Relaxed structures from a DFT study of Ti(NMe2)4 adsorbed on bare monoclinic ZrO2(-111)

They can include metastable forms and reference structures, such as a clean host or a free molecule. Learned potentials proposed many of the starting structures, and made any amorphous part.

A slab (C8H24N4O72TiZr36), relaxed in r2SCAN+rVV10 with the first 36 atoms held:
145
Lattice="11.9703 0 0 -4.9808 11.1149 0 0 0 33" pbc="T T F"
O 8.003 3.232 5
O 2.352 6.937 5
O -3.298 10.642 5
O 10.682 0.442 5.446
O 5.032 4.147 5.446
O -0.619 7.852 5.446
O 4.436 0.532 5.537
O -1.214 4.237 5.537
O 5.106 7.942 5.537
O 8.232 0.659 5.926
Zr 9.528 2.347 5.899
O 2.582 4.364 5.926
Zr 3.877 6.052 5.899
O -3.069 8.069 5.926
Zr -1.773 9.757 5.899
O 1.8 2.027 6.142
O 8.12 5.732 6.142
O 2.47 9.437 6.142
Zr 3.832 2.599 6.155
Zr -1.819 6.304 6.155
Zr 4.501 10.009 6.155
Zr 6.307 0.128 6.431
Zr 0.589 0.353 6.428
Zr 0.657 3.833 6.431
Zr 6.909 4.058 6.428
Zr 6.976 7.538 6.431
Zr 1.258 7.763 6.428
O 5.876 2.143 6.948
O 0.226 5.848 6.948
O 6.546 9.553 6.948
O -0.562 2.257 7.149
O 5.758 5.962 7.149
O 0.108 9.667 7.149
O 8.593 3.098 7.498
O 2.943 6.803 7.498
O -2.708 10.508 7.498
O 3.778 2.951 8.141
O -1.87 6.656 8.13
O 4.434 10.381 8.134
O 6.702 0.221 8.517
O 1.041 3.919 8.513
O 7.358 7.611 8.508
O 0.239 0.321 8.736
O 6.564 3.996 8.741
O 0.919 7.718 8.735
Zr -0.103 5.773 9.043
Zr 5.55 2.061 9.056
Zr 6.193 9.494 9.062
O 4.254 0.475 9.193
O -1.404 4.182 9.221
O 4.919 7.871 9.191
Zr -0.279 2.304 9.33
Zr 6.043 5.989 9.275
Zr 0.4 9.71 9.286
Zr 8.617 3.594 9.519
Zr 2.972 7.313 9.512
Zr -2.686 11.024 9.5
O 9.741 1.735 9.634
O 4.084 5.418 9.587
O -1.548 9.14 9.605
Zr -2.852 7.551 9.725
Zr 8.472 0.116 9.793
Zr 2.802 3.832 9.751
O 1.784 1.893 10.072
O 8.107 5.584 10.069
O 2.445 9.305 10.095
O -3.981 9.405 10.237
O 7.296 1.978 10.342
O 1.645 5.678 10.294
O -1.069 6.67 10.646
O 5.184 10.313 10.645
O 4.559 2.934 10.678
O 6.04 6.451 11.296
O 0.43 10.243 11.309
O -0.215 2.848 11.354
O 3.258 7.323 11.639
O 8.91 3.634 11.712
O -2.375 11.077 11.659
O -3.203 7.506 11.799
O 8.148 0.071 11.932
O 2.452 3.745 11.865
O 0.183 0.165 12.31
Zr 1.41 1.81 12.313
Zr 7.722 5.565 12.338
Zr -3.629 9.484 12.323
Zr 7.675 2.064 12.431
Zr 2.035 5.76 12.367
Zr 2.116 9.249 12.369
Zr -1.127 7.082 12.604
O 0.908 7.577 12.639
Zr 4.492 3.3 12.656
O 6.533 3.875 12.665
O 6.414 8.895 12.701
Zr 5.214 10.678 12.743
O 5.751 1.548 12.929
Zr 5.114 7.256 12.884
Zr -0.513 10.965 12.906
Zr -1.278 3.686 12.953
O 0.138 5.225 12.952
O -2.344 5.577 13.226
O -1.72 9.073 13.232
O 3.89 5.353 13.284
O 9.57 1.697 13.422
O 3.272 1.76 13.377
O 3.963 9.093 13.356
O 6.663 6.398 13.793
O 1.008 10.065 13.808
O 0.181 2.365 13.907
H 1.211 0.042 14.542
H -4.168 9.384 14.676
H 8.13 0.213 14.858
N 6.146 10.705 14.882
C -4.407 10.414 15.028
H 8.214 3.553 15.068
N -1.655 3.791 15.207
Ti 10.83 1.728 15.348
H 8.751 5.217 15.333
H 5.77 8.719 15.515
H 7.202 1.517 15.622
C 8.957 4.172 15.583
H 0.301 4.485 15.587
H -0.945 5.746 15.61
H 1.651 2.75 15.66
H 4.396 9.814 15.709
C 7.975 0.745 15.796
C 5.475 9.748 15.778
C -0.727 4.699 15.875
H -4.099 10.402 16.08
N 9.191 1.315 16.329
H 7.527 0.02 16.49
C 1.504 2.294 16.636
H 8.789 4.047 16.657
H 2.26 1.502 16.757
N 0.166 1.746 16.759
H 5.771 9.908 16.822
H -0.806 4.613 16.968
H 1.695 3.042 17.419
C 8.94 1.779 17.68
H 8.01 2.363 17.733
C 0.041 1.063 18.032
H 9.751 2.409 18.045
H 11.063 0.54 18.115
H 0.848 0.326 18.159
H 8.82 0.934 18.376
H 0.123 1.768 18.872

A slab (C8H24N4O72TiZr36), relaxed in r2SCAN+rVV10 with the first 36 atoms held:
145
Lattice="11.9703 0 0 -4.9808 11.1149 0 0 0 33" pbc="T T F"
O 8.003 3.232 5
O 2.352 6.937 5
O -3.298 10.642 5
O 10.682 0.442 5.446
O 5.032 4.147 5.446
O -0.619 7.852 5.446
O 4.436 0.532 5.537
O -1.214 4.237 5.537
O 5.106 7.942 5.537
O 8.232 0.659 5.926
Zr 9.528 2.347 5.899
O 2.582 4.364 5.926
Zr 3.877 6.052 5.899
O -3.069 8.069 5.926
Zr -1.773 9.757 5.899
O 1.8 2.027 6.142
O 8.12 5.732 6.142
O 2.47 9.437 6.142
Zr 3.832 2.599 6.155
Zr -1.819 6.304 6.155
Zr 4.501 10.009 6.155
Zr 6.307 0.128 6.431
Zr 0.589 0.353 6.428
Zr 0.657 3.833 6.431
Zr 6.909 4.058 6.428
Zr 6.976 7.538 6.431
Zr 1.258 7.763 6.428
O 5.876 2.143 6.948
O 0.226 5.848 6.948
O 6.546 9.553 6.948
O -0.562 2.257 7.149
O 5.758 5.962 7.149
O 0.108 9.667 7.149
O 8.593 3.098 7.498
O 2.943 6.803 7.498
O -2.708 10.508 7.498
O 3.778 2.95 8.141
O -1.87 6.656 8.13
O 4.434 10.381 8.134
O 6.702 0.221 8.518
O 1.042 3.919 8.513
O 7.358 7.611 8.508
O 0.24 0.321 8.736
O 6.564 3.996 8.741
O 0.92 7.719 8.735
Zr -0.103 5.773 9.043
Zr 5.551 2.061 9.056
Zr 6.193 9.495 9.062
O 4.255 0.475 9.195
O -1.404 4.182 9.222
O 4.92 7.871 9.192
Zr -0.279 2.304 9.33
Zr 6.043 5.989 9.275
Zr 0.4 9.71 9.286
Zr 8.617 3.594 9.519
Zr 2.973 7.313 9.512
Zr -2.686 11.024 9.5
O 9.741 1.735 9.634
O 4.084 5.419 9.585
O -1.548 9.14 9.604
Zr -2.852 7.551 9.724
Zr 8.473 0.116 9.794
Zr 2.802 3.832 9.751
O 1.785 1.892 10.072
O 8.107 5.585 10.069
O 2.445 9.305 10.096
O -3.981 9.404 10.238
O 7.297 1.978 10.342
O 1.646 5.677 10.294
O -1.069 6.671 10.646
O 5.185 10.314 10.644
O 4.561 2.936 10.678
O 6.039 6.447 11.297
O 0.429 10.239 11.31
O -0.214 2.847 11.354
O 3.258 7.323 11.638
O 8.909 3.635 11.71
O -2.376 11.076 11.659
O -3.203 7.505 11.799
O 8.15 0.073 11.935
O 2.452 3.744 11.865
O 0.183 0.163 12.312
Zr 1.41 1.809 12.313
Zr 7.721 5.565 12.339
Zr -3.63 9.482 12.324
Zr 7.676 2.066 12.432
Zr 2.035 5.76 12.367
Zr 2.115 9.248 12.37
Zr -1.127 7.08 12.604
O 0.908 7.577 12.643
Zr 4.492 3.298 12.656
O 6.534 3.874 12.675
O 6.412 8.894 12.699
Zr 5.214 10.677 12.744
O 5.749 1.546 12.921
O 0.137 5.224 12.944
Zr 5.113 7.254 12.884
Zr -0.514 10.964 12.905
Zr -1.279 3.684 12.953
O -2.344 5.575 13.225
O -1.721 9.072 13.232
O 3.89 5.353 13.284
O 9.571 1.708 13.423
O 3.272 1.76 13.378
O 3.962 9.092 13.355
O 6.664 6.399 13.793
O 1.008 10.067 13.808
O 0.184 2.359 13.908
H 1.204 0.027 14.547
H -4.188 9.372 14.681
H 8.118 0.232 14.841
N 6.135 10.705 14.882
C -4.421 10.403 15.033
H 8.247 3.624 15.127
N -1.613 3.807 15.214
Ti 10.831 1.733 15.349
H 8.834 5.274 15.367
H 5.737 8.726 15.525
H 7.205 1.572 15.562
C 9.018 4.226 15.62
H 0.369 4.446 15.555
H -0.839 5.743 15.596
H 1.673 2.674 15.669
H 4.374 9.837 15.709
C 7.959 0.787 15.764
C 5.453 9.76 15.782
C -0.647 4.69 15.862
H -4.116 10.391 16.086
N 9.176 1.34 16.31
H 7.481 0.085 16.463
C 1.509 2.232 16.648
H 8.876 4.114 16.699
H 2.241 1.42 16.781
N 0.155 1.723 16.771
H 5.748 9.923 16.825
H -0.708 4.609 16.956
H 1.719 2.983 17.424
C 8.914 1.81 17.658
H 7.995 2.413 17.696
C 0.007 1.054 18.048
H 9.731 2.425 18.035
H 11.014 0.558 18.133
H 0.792 0.295 18.184
H 8.767 0.968 18.352
H 0.106 1.763 18.884

The free adsorbate (C8H24N4Ti), relaxed in r2SCAN+rVV10:
37
C8H24N4Ti
Ti -0.016 -0.007 0.011
C 0.704 -0.961 -2.798
N 0.483 -1.201 -1.393
C 0.779 -2.564 -1.007
H 1.749 -1.161 -3.083
H 0.072 -1.61 -3.422
H 0.478 0.076 -3.045
H 0.134 -3.284 -1.533
H 0.624 -2.704 0.067
H 1.822 -2.834 -1.231
C -2.426 0.541 1.457
N -1.782 -0.433 0.603
C -2.642 -1.545 0.282
H -2.708 0.11 2.429
H -1.758 1.387 1.651
H -3.342 0.943 0.997
H -2.124 -2.25 -0.369
H -3.556 -1.214 -0.235
H -2.961 -2.084 1.186
C 2.645 -0.292 1.161
N 1.236 -0.156 1.456
C 0.965 -0.222 2.872
H 2.818 -0.268 0.082
H 3.051 -1.24 1.545
H 3.234 0.52 1.613
H -0.105 -0.132 3.064
H 1.306 -1.176 3.305
H 1.479 0.581 3.42
C -1.094 2.279 -1.45
N 0.031 1.77 -0.697
C 1.066 2.761 -0.525
H -1.869 1.515 -1.55
H -1.546 3.158 -0.964
H -0.795 2.587 -2.463
H 1.895 2.354 0.055
H 1.461 3.103 -1.493
H 0.691 3.653 0.002
